Relaxed structures from a DFT study of Cp adsorbed on Ni/Si-terminated NiSi(111) precovered with 13.0 Si per nm²

They can include metastable forms and reference structures, such as a clean host or a free molecule. Learned potentials proposed many of the starting structures, and made any amorphous part.

A slab (C5H5Ni42Si63), relaxed in rev-vdW-DF2 with the first 51 atoms held:
115
Lattice="12.2077 0 0 -3.6401 9.4845 0 0 0 27.5" pbc="T T F"
Si 10.925 0.632 6
Si 5.643 3.794 6
Si 0.36 6.955 6
Ni 10.224 2.833 6.214
Ni 4.942 5.995 6.214
Ni -0.341 9.156 6.214
Si 5.426 0.475 6.349
Si 0.144 3.637 6.349
Si 7.069 6.798 6.349
Si 1.746 1.488 6.425
Si 8.671 4.65 6.425
Si 3.389 7.811 6.425
Ni 3.874 2.291 6.56
Ni -1.409 5.453 6.56
Ni 5.516 8.614 6.56
Si 8.455 1.331 6.774
Si 3.172 4.492 6.774
Si -2.11 7.654 6.774
Ni 6.365 2.25 7.511
Ni 1.083 5.412 7.511
Ni 8.008 8.573 7.511
Ni -0.119 1.743 7.78
Ni 6.806 4.905 7.78
Ni 1.523 8.066 7.78
Si 9.998 2.662 8.517
Si 4.716 5.824 8.517
Si -0.567 8.985 8.517
Ni 2.372 1.702 8.731
Ni 9.297 4.863 8.731
Ni 4.015 8.025 8.731
Si 6.102 0.357 8.942
Si 4.499 2.505 8.866
Si 0.82 3.518 8.942
Si -0.783 5.667 8.866
Si 7.745 6.68 8.942
Si 6.142 8.828 8.866
Ni 8.229 1.16 9.077
Ni 2.947 4.321 9.077
Ni -2.336 7.483 9.077
Si 0.603 0.2 9.291
Si 7.528 3.361 9.291
Si 2.246 6.522 9.291
Ni 10.721 1.119 10.028
Ni 5.438 4.28 10.028
Ni 0.156 7.441 10.028
Ni 4.236 0.612 10.296
Ni -1.046 3.773 10.296
Ni 5.879 6.934 10.296
Si 2.147 1.531 11.033
Si 9.072 4.692 11.033
Si 3.789 7.854 11.033
Ni 6.685 0.566 11.266
Ni 1.402 3.729 11.283
Si 3.553 4.489 11.338
Ni 8.332 6.909 11.252
Si -1.725 7.661 11.348
Si 8.82 1.339 11.362
Si 5.204 2.378 11.481
Si -0.094 5.55 11.48
Si 6.773 8.71 11.498
Ni 2.028 6.316 11.639
Ni -3.29 9.479 11.618
Ni 7.309 3.177 11.653
Si 6.638 5.391 11.741
Si -0.306 2.217 11.791
Si 1.349 8.534 11.803
Ni 9.795 3.106 12.516
Ni 4.518 6.261 12.485
Ni -0.782 9.421 12.516
Ni 3.314 2.583 12.756
Ni -1.976 5.771 12.768
Ni 4.881 8.959 12.834
Si 8.217 6.6 13.637
Si 1.307 3.346 13.675
Si 4.251 4.32 13.824
Si 1.033 0.188 13.879
Si 9.467 1.203 13.915
Ni 5.823 2.491 13.919
Ni 0.546 5.607 13.939
Si -1.021 7.472 13.88
Ni 7.378 8.819 13.922
Si 6.57 0.192 13.988
Si 8.104 3.441 14.044
Ni 6.416 5.097 13.967
Si 2.83 6.529 14.041
Ni -0.538 1.88 14.06
Ni 1.139 8.188 14.063
Si 3.991 0.984 14.243
Si -1.355 4.171 14.29
Si 5.526 7.317 14.283
Si 1.158 4.535 15.939
Si 7.638 5.516 15.899
Si 8.11 7.861 15.908
Si 6.377 1.717 16.037
Si 0.731 2.188 15.967
Si 5.711 4.03 15.968
Si 3.502 4.911 16.028
Si 0.312 6.839 16.033
Si 10.912 0.727 16.096
Si 8.755 1.903 16.12
Si -1.737 8.171 16.064
Si 2.246 8.307 16.169
Si 2.731 0.907 16.252
Si 9.52 4.134 16.269
Si 4.237 7.106 16.275
C 5.399 1.209 17.618
C 3.849 1.3 17.809
C 2.073 9.218 17.904
H 3.537 2.296 18.161
H 3.081 9.069 18.328
H 5.84 1.841 18.417
C 3.599 0.191 18.793
C 0.971 8.785 18.806
H 2.658 0.089 19.337
H 0.982 7.851 19.369

A slab (C5H5Ni42Si63), relaxed in rev-vdW-DF2 with the first 51 atoms held:
115
Lattice="12.2077 0 0 -3.6401 9.4845 0 0 0 27.5" pbc="T T F"
Si 10.925 0.632 6
Si 5.643 3.794 6
Si 0.36 6.955 6
Ni 10.224 2.833 6.214
Ni 4.942 5.995 6.214
Ni -0.341 9.156 6.214
Si 5.426 0.475 6.349
Si 0.144 3.637 6.349
Si 7.069 6.798 6.349
Si 1.746 1.488 6.425
Si 8.671 4.65 6.425
Si 3.389 7.811 6.425
Ni 3.874 2.291 6.56
Ni -1.409 5.453 6.56
Ni 5.516 8.614 6.56
Si 8.455 1.331 6.774
Si 3.172 4.492 6.774
Si -2.11 7.654 6.774
Ni 6.365 2.25 7.511
Ni 1.083 5.412 7.511
Ni 8.008 8.573 7.511
Ni -0.119 1.743 7.78
Ni 6.806 4.905 7.78
Ni 1.523 8.066 7.78
Si 9.998 2.662 8.517
Si 4.716 5.824 8.517
Si -0.567 8.985 8.517
Ni 2.372 1.702 8.731
Ni 9.297 4.863 8.731
Ni 4.015 8.025 8.731
Si 6.102 0.357 8.942
Si 4.499 2.505 8.866
Si 0.82 3.518 8.942
Si -0.783 5.667 8.866
Si 7.745 6.68 8.942
Si 6.142 8.828 8.866
Ni 8.229 1.16 9.077
Ni 2.947 4.321 9.077
Ni -2.336 7.483 9.077
Si 0.603 0.2 9.291
Si 7.528 3.361 9.291
Si 2.246 6.522 9.291
Ni 10.721 1.119 10.028
Ni 5.438 4.28 10.028
Ni 0.156 7.441 10.028
Ni 4.236 0.612 10.296
Ni -1.046 3.773 10.296
Ni 5.879 6.934 10.296
Si 2.147 1.531 11.033
Si 9.072 4.692 11.033
Si 3.789 7.854 11.033
Ni 1.401 3.725 11.246
Ni 6.678 0.58 11.262
Si 8.832 1.341 11.341
Ni 8.34 6.892 11.28
Si 3.537 4.497 11.366
Si -1.717 7.658 11.354
Si 5.118 2.385 11.509
Si -0.093 5.533 11.5
Si 6.838 8.706 11.472
Ni 0.386 0 11.645
Ni 7.272 3.154 11.625
Ni 2.014 6.319 11.609
Si -0.29 2.219 11.795
Si 6.624 5.382 11.781
Si 1.337 8.545 11.765
Ni 9.79 3.103 12.519
Ni 4.525 6.283 12.503
Ni -0.773 9.434 12.515
Ni 4.945 8.91 12.747
Ni -1.974 5.759 12.775
Ni 3.217 2.652 12.857
Si 6.568 0.256 13.644
Si 8.227 6.505 13.67
Si 9.536 1.124 13.829
Ni 5.718 2.487 13.926
Si 7.963 3.319 13.88
Si 4.231 4.381 13.877
Si 2.72 6.563 13.899
Si -1.071 7.507 13.886
Ni 7.48 8.765 13.928
Si 1.142 0.24 14.044
Si 1.268 3.395 14.036
Ni 6.428 5.025 14.041
Ni 0.491 5.667 13.962
Ni 1.104 8.265 14.002
Ni -0.554 1.909 14.051
Si -1.339 4.163 14.294
Si 5.555 7.346 14.313
Si 3.83 1.028 14.351
Si 6.329 1.464 15.93
Si 8.677 1.765 15.948
Si 8.125 7.668 15.929
Si 2.459 8.575 15.868
Si 10.75 0.425 16.018
Si 3.645 5.281 16.03
Si 7.649 5.33 15.987
Si 0.458 7.146 15.991
Si 5.63 3.89 16.081
Si 1.361 4.88 16.074
Si -1.747 8.059 16.137
Si 2.307 0.864 16.209
Si 0.274 2.055 16.211
Si 9.571 3.929 16.282
Si 4.495 7.446 16.476
C -0.203 3.124 17.744
C 10.583 3.765 17.938
C 0.762 4.319 17.85
H 1.719 4.043 18.328
H -0.038 2.446 18.605
H 9.94 3.109 18.55
C -1.32 5.055 18.632
C -0.009 5.354 18.598
H 0.445 6.253 19.016
H -2.099 5.681 19.074

A slab (C5H5Ni42Si63), relaxed in rev-vdW-DF2 with the first 51 atoms held:
115
Lattice="12.2077 0 0 -3.6401 9.4845 0 0 0 27.5" pbc="T T F"
Si 10.925 0.632 6
Si 5.643 3.794 6
Si 0.36 6.955 6
Ni 10.224 2.833 6.214
Ni 4.942 5.995 6.214
Ni -0.341 9.156 6.214
Si 5.426 0.475 6.349
Si 0.144 3.637 6.349
Si 7.069 6.798 6.349
Si 1.746 1.488 6.425
Si 8.671 4.65 6.425
Si 3.389 7.811 6.425
Ni 3.874 2.291 6.56
Ni -1.409 5.453 6.56
Ni 5.516 8.614 6.56
Si 8.455 1.331 6.774
Si 3.172 4.492 6.774
Si -2.11 7.654 6.774
Ni 6.365 2.25 7.511
Ni 1.083 5.412 7.511
Ni 8.008 8.573 7.511
Ni -0.119 1.743 7.78
Ni 6.806 4.905 7.78
Ni 1.523 8.066 7.78
Si 9.998 2.662 8.517
Si 4.716 5.824 8.517
Si -0.567 8.985 8.517
Ni 2.372 1.702 8.731
Ni 9.297 4.863 8.731
Ni 4.015 8.025 8.731
Si 6.102 0.357 8.942
Si 4.499 2.505 8.866
Si 0.82 3.518 8.942
Si -0.783 5.667 8.866
Si 7.745 6.68 8.942
Si 6.142 8.828 8.866
Ni 8.229 1.16 9.077
Ni 2.947 4.321 9.077
Ni -2.336 7.483 9.077
Si 0.603 0.2 9.291
Si 7.528 3.361 9.291
Si 2.246 6.522 9.291
Ni 10.721 1.119 10.028
Ni 5.438 4.28 10.028
Ni 0.156 7.441 10.028
Ni 4.236 0.612 10.296
Ni -1.046 3.773 10.296
Ni 5.879 6.934 10.296
Si 2.147 1.531 11.033
Si 9.072 4.692 11.033
Si 3.789 7.854 11.033
Ni 6.691 0.58 11.287
Ni 1.403 3.731 11.293
Si 3.55 4.498 11.349
Ni 8.333 6.899 11.263
Si 8.837 1.351 11.351
Si -1.721 7.666 11.357
Si 5.184 2.388 11.486
Si -0.097 5.548 11.483
Si 6.807 8.708 11.471
Ni -3.271 9.474 11.614
Ni 7.303 3.176 11.656
Ni 2.021 6.33 11.655
Si -0.306 2.218 11.793
Si 6.623 5.388 11.76
Si 1.337 8.546 11.768
Ni 9.794 3.114 12.522
Ni 4.504 6.273 12.51
Ni -0.772 9.446 12.545
Ni 3.306 2.59 12.794
Ni -1.982 5.764 12.778
Ni 4.938 8.931 12.779
Si 6.569 0.226 13.681
Si 1.296 3.371 13.699
Si 8.2 6.552 13.653
Si 4.22 4.334 13.849
Si 1.021 0.201 13.872
Si 9.487 1.184 13.879
Si -1.042 7.483 13.864
Ni 7.385 8.801 13.922
Ni 5.808 2.488 13.954
Ni 6.378 5.062 13.991
Ni 0.52 5.64 13.959
Si 2.797 6.561 14.049
Ni 1.103 8.214 14.008
Ni -0.54 1.896 14.061
Si 8.082 3.419 14.053
Si -1.38 4.182 14.315
Si 5.517 7.324 14.31
Si 3.916 1.017 14.369
Si 6.407 1.45 15.946
Si 7.548 5.442 15.928
Si 8.031 7.793 15.921
Si 2.304 8.572 15.918
Si 0.64 2.269 15.999
Si 5.648 3.876 16.026
Si 1.135 4.615 15.951
Si 3.477 4.983 16.044
Si -1.833 8.149 16
Si 10.913 0.697 16.076
Si 8.759 1.807 16.087
Si 0.347 7.017 16.065
Si 2.528 0.886 16.347
Si 9.441 4.065 16.265
Si 4.206 7.219 16.32
C 3.116 1.021 18.223
H 4.165 3.04 18.249
H 3.989 0.356 18.309
C 3.296 2.455 18.541
C 1.867 0.646 18.93
H -2.198 9.127 18.942
C 2.209 2.889 19.249
C 1.324 1.771 19.487
H 2.033 3.91 19.586
H 0.375 1.825 20.019
